Relaxed crystal structures

CdInGaSe4 (I-4), relaxed in r2SCAN:
{"group": "I-4", "cell": {"a": 5.804, "c": 11.413}, "sites": [["Cd", "2a", 0, 0, 0], ["Ga", "2b", 0, 0, 0.5], ["In", "2c", 0, 0.5, 0.25], ["Se", "8g", 0.289, 0.2475, 0.1308]]}

CdInGaSe4 (I-4), relaxed in r2SCAN:
{"group": "I-4", "cell": {"a": 5.677, "c": 11.912}, "sites": [["In", "2a", 0, 0, 0], ["Ga", "2b", 0, 0, 0.5], ["Cd", "2c", 0, 0.5, 0.25], ["Se", "8g", 0.2901, 0.2393, 0.127]]}

ZnInGaSe4 (I-4), relaxed in r2SCAN:
{"group": "I-4", "cell": {"a": 5.643, "c": 11.314}, "sites": [["In", "2a", 0, 0, 0], ["Ga", "2b", 0, 0, 0.5], ["Zn", "2c", 0, 0.5, 0.25], ["Se", "8g", 0.2767, 0.2522, 0.1352]]}

AgGaGeSe4 (I-4), relaxed in r2SCAN:
{"group": "I-4", "cell": {"a": 5.406, "c": 12.228}, "sites": [["Ga", "2a", 0, 0, 0], ["Ge", "2b", 0, 0, 0.5], ["Ag", "2c", 0, 0.5, 0.25], ["Se", "8g", 0.2781, 0.231, 0.1203]]}

ZnInGaSe4 (I-4), relaxed in r2SCAN:
{"group": "I-4", "cell": {"a": 5.752, "c": 11.029}, "sites": [["In", "2a", 0, 0, 0], ["Zn", "2b", 0, 0, 0.5], ["Ga", "2c", 0, 0.5, 0.25], ["Se", "8g", 0.2656, 0.2555, 0.137]]}

ZnInGaSe4 (I-4), relaxed in r2SCAN:
{"group": "I-4", "cell": {"a": 5.592, "c": 11.501}, "sites": [["Zn", "2a", 0, 0, 0], ["Ga", "2b", 0, 0, 0.5], ["In", "2c", 0, 0.5, 0.25], ["Se", "8g", 0.278, 0.2298, 0.125]]}

ZnInGaSe4 (R3m), relaxed in r2SCAN:
{"group": "R3m", "cell": {"a": 3.974, "c": 38.662}, "sites": [["In", "3a", 0, 0, 0], ["Ga", "3a", 0, 0, 0.7704], ["Zn", "3a", 0, 0, 0.2278], ["Se", "3a", 0, 0, 0.7088], ["Se", "3a", 0, 0, 0.1294], ["Se", "3a", 0, 0, 0.2976], ["Se", "3a", 0, 0, 0.8772]]}
